Relaxed structures: Pnma LaScO3(100) on F-43m CuBr(110)

1 cell of LaScO3(100) on 2 of CuBr(110), with [001] along [001]; the film is strained by −0.9% and −1.6% in the plane and +1.1% along its normal. The learned potential PET-MAD placed the film on the substrate, for up to three pairs of terminations. DFT then relaxed up to 6 Å on each side of the interface, with the rest of the substrate held and the rest of the film rigid, and the same atoms of each slab alone.

The interface (24 Br, 24 Cu, 14 La, 42 O and 14 Sc atoms), relaxed in r2SCAN+rVV10:
118
Lattice="0 5.6236 0 -7.953 0 0 0 0 56" pbc="T T F"
Br -7.931 3.847 6.59
Br -3.954 3.847 6.59
Cu -5.94 3.304 7.855
Cu -1.964 3.304 7.855
Cu -7.935 5.019 8.634
Cu -3.959 5.019 8.634
Br -5.949 1.003 8.735
Br -1.973 1.003 8.735
Cu -5.96 2.685 10.415
Cu -1.983 2.685 10.415
Br -7.948 4.041 10.838
Br -3.971 4.041 10.838
Cu -3.976 0 12.668
Cu 0 0 12.668
Br -5.965 1.406 12.668
Br -1.988 1.406 12.668
Cu -5.965 2.812 14.657
Cu -1.988 2.812 14.657
Br -3.976 4.218 14.657
Br 0 4.218 14.657
Cu -3.976 0 16.645
Cu 0 0 16.645
Br -5.965 1.406 16.645
Br -1.988 1.406 16.645
Cu -5.965 2.812 18.633
Cu -1.988 2.812 18.633
Br -3.976 4.218 18.633
Br 0 4.218 18.633
Cu -3.976 0 20.621
Cu 0 0 20.621
Br -5.965 1.406 20.621
Br -1.988 1.406 20.621
Cu -5.965 2.812 22.61
Cu -1.988 2.812 22.61
Br -3.976 4.218 22.61
Br 0 4.218 22.61
Cu -3.99 0.94 23.38
Br -6.023 1.415 24.587
Br -1.955 1.414 24.585
Cu -0.011 5.549 24.663
Br -3.998 4.249 26.337
Br -0.021 4.234 26.623
Cu -6.037 2.794 26.651
Cu -1.95 2.784 26.654
Cu -5.237 4.42 28.345
Cu -2.788 4.384 28.352
Br -6.116 1.288 28.483
Br -1.9 1.282 28.486
O -5.797 4.278 30.116
O -2.22 4.276 30.118
La -0.031 5.207 30.694
O -4.008 1.93 31.13
Sc -5.934 2.506 31.117
Sc -2.082 2.504 31.119
O -0.031 2.913 31.237
La -4.009 5.259 31.377
O -6.422 0.733 32.18
O -1.594 0.731 32.179
O -5.65 3.537 32.847
O -2.364 3.534 32.849
La -0.031 2.367 33.677
O -4.008 0.145 33.786
Sc -6.012 5.251 33.971
Sc -2.003 5.25 33.97
O -0.031 4.7 34.177
La -4.009 2.486 34.257
O -6.396 1.297 35.153
O -1.62 1.297 35.154
O -5.582 4.112 35.701
O -2.431 4.113 35.701
La -0.032 5.31 36.611
O -4.011 1.878 36.696
Sc -5.996 2.437 36.892
Sc -2.019 2.438 36.891
O -0.03 2.992 37.09
La -4.006 5.187 37.17
O -6.403 0.759 38.077
O -1.604 0.759 38.076
O -5.584 3.571 38.63
O -2.433 3.573 38.628
La -0.029 2.372 39.539
O -4.006 0.179 39.617
Sc -5.995 5.248 39.815
Sc -2.018 5.248 39.813
O -0.034 4.688 40.011
La -4.008 2.5 40.094
O -6.412 1.301 41.006
O -1.606 1.301 41.005
O -5.582 4.112 41.549
O -2.431 4.113 41.549
O -4.011 1.878 42.544
La -0.032 5.31 42.459
Sc -5.996 2.437 42.74
Sc -2.019 2.438 42.739
O -0.03 2.992 42.938
La -4.006 5.187 43.018
O -6.403 0.759 43.925
O -1.604 0.759 43.924
O -5.584 3.571 44.479
O -2.433 3.573 44.476
La -0.03 2.38 45.345
O -4.008 0.167 45.523
Sc -6.005 5.223 45.675
Sc -2.011 5.223 45.676
O -0.032 4.686 45.872
La -4.008 2.537 45.966
O -6.388 1.331 46.793
O -1.627 1.335 46.789
O -5.604 4.062 47.393
O -2.409 4.062 47.392
La -0.03 5.216 48.392
O -4.007 2.057 48.468
Sc -6.089 2.274 48.516
Sc -1.926 2.273 48.514
La -4.007 5.338 48.771
O -0.03 2.947 48.862
O -6.111 0.491 49.463
O -1.904 0.49 49.459

The strained slab of Pnma LaScO3(100) alone (14 La, 42 O and 14 Sc atoms), relaxed in r2SCAN+rVV10:
70
Lattice="0 5.6236 0 -7.953 0 0 0 0 33.6" pbc="T T F"
O -5.88 4.388 7.152
O -2.139 4.388 7.152
O -4.01 1.94 7.746
La -0.033 5.175 7.848
Sc -5.905 2.609 8.083
Sc -2.115 2.609 8.083
O -0.033 2.791 8.114
La -4.01 5.291 8.233
O -6.372 0.825 9.217
O -1.648 0.825 9.217
O -5.618 3.551 9.817
O -2.402 3.551 9.817
La -0.033 2.344 10.639
O -4.01 0.184 10.76
Sc -5.989 5.277 10.936
Sc -2.031 5.277 10.935
O -0.033 4.716 11.053
La -4.01 2.501 11.265
O -6.412 1.294 12.152
O -1.609 1.294 12.152
O -5.583 4.118 12.679
O -2.433 4.119 12.679
La -0.034 5.317 13.589
O -4.012 1.884 13.674
Sc -5.998 2.444 13.87
Sc -2.021 2.444 13.869
O -0.032 2.998 14.068
La -4.008 5.193 14.148
O -6.405 0.765 15.055
O -1.606 0.766 15.054
O -5.586 3.577 15.608
O -2.435 3.58 15.606
La -0.031 2.378 16.517
O -4.008 0.185 16.596
Sc -5.997 5.254 16.793
Sc -2.019 5.254 16.791
O -0.035 4.695 16.989
La -4.01 2.507 17.072
O -6.414 1.307 17.984
O -1.607 1.308 17.984
O -5.583 4.118 18.527
O -2.433 4.119 18.527
La -0.034 5.317 19.437
O -4.012 1.884 19.522
Sc -5.998 2.444 19.718
Sc -2.021 2.444 19.717
O -0.032 2.998 19.916
La -4.008 5.193 19.996
O -6.405 0.765 20.903
O -1.606 0.766 20.902
O -5.586 3.577 21.457
O -2.435 3.58 21.454
La -0.031 2.386 22.323
O -4.01 0.174 22.501
Sc -6.006 5.229 22.653
Sc -2.013 5.23 22.654
La -4.009 2.543 22.944
O -0.034 4.692 22.85
O -6.39 1.338 23.771
O -1.628 1.341 23.767
O -5.606 4.069 24.371
O -2.411 4.068 24.37
O -4.009 2.063 25.446
La -0.032 5.223 25.37
Sc -6.091 2.28 25.494
Sc -1.927 2.28 25.492
La -4.009 5.344 25.749
O -0.032 2.954 25.841
O -6.113 0.498 26.441
O -1.906 0.497 26.437
